Orthorhombic Cs2MgZnAg2Se4 from first principles

Cs2MgZnAg2Se4 was modelled from CsMgAgS2 (Cmme; itself a constructed crystal) by replacing S by Se, then replacing 50% of the Mg by Zn in an ordered pattern.

How was it computed?
The geometry is from r2SCAN (our DFT code, 500 eV cutoff) under symmetry constraints. Single-point runs followed with the hybrid HSE06 (VASP). Values from PBEsol (our DFT code) and the machine-learned potential PET-OMAD-S+D3(BJ) follow a separate relaxation.

Computing times, on virtual CPUs of a shared AMD EPYC server
Method | k-points | One run
r2SCAN (our DFT code) | 4×4×4 | 89 s on 1 CPU
PBEsol (our DFT code) | 4×4×4 | 53 s on 1 CPU
LAK (VASP) | 4×4×4 | not given
HSE06 (VASP) | 2×2×2 | not given
DSH (VASP) | 2×2×2 | not given
PET-OMAD-S+D3(BJ) | n/a | under 1 s on 1 CPU
One run is the wall time to compute the 10-atom cell from scratch, at fixed geometry with those k-points, plus any analysis of its bands, orbitals and charges, which differs between methods. One run of DSH (VASP) leaves out the run for its permittivity.

Where are the atoms?
{"space_group": "C222 (No. 21)", "abc_angstrom": [6.254, 14.522, 6.583], "angles": [90, 90, 90], "sites": [["Zn", "2d", 0, 0, 0.5], ["Mg", "2c", 0, 0.5, 0.5], ["Se", "8l", 0.2398, 0.1043, 0.2992], ["Ag", "4e", 0.2537, 0, 0], ["Cs", "4k", 0.25, 0.75, 0.2333]]}

Zn has 4 Se at 2.51 Å.

What is known of its stability?
At 0 K, r2SCAN finds no imaginary vibration at the zone centre, though PBEsol finds a vibration that is very soft or unstable.

What does the calculation predict?
Band gap (eV): r2SCAN gives 2.38, HSE06 gives 2.89, PBEsol gives 1.90
Formation energy (eV/atom): r2SCAN gives −1.011, PBEsol gives −0.827, PET-OMAD-S+D3(BJ) gives −0.800
Volume per atom (Å³): r2SCAN gives 29.89, PBEsol gives 28.49, PET-OMAD-S+D3(BJ) gives 26.28
Mean static permittivity: r2SCAN gives 9.5
Bulk modulus (GPa): PBEsol gives 21
Harmonic-mean electron mass (m_e): r2SCAN gives 0.295, PBEsol gives 0.260

In r2SCAN the gap is direct; the valence edge is mainly Se p and Ag d. The hybrid DSH in the program VASP disagrees on the band gap, giving 3.71 eV.